Relaxed crystal structures

NiCd (Fd-3m), relaxed in r2SCAN:
{"group": "Fd-3m", "origin": 2, "cell": {"a": 11.349}, "sites": [["Ni", "16c", 0, 0, 0], ["Ni", "32e", 0.202, 0.202, 0.202], ["Cd", "48f", 0.4268, 0.125, 0.125]]}

NiCd (P4/mmm), relaxed in r2SCAN:
{"group": "P4/mmm", "cell": {"a": 2.934, "c": 3.404}, "sites": [["Ni", "1a", 0, 0, 0], ["Cd", "1d", 0.5, 0.5, 0.5]]}
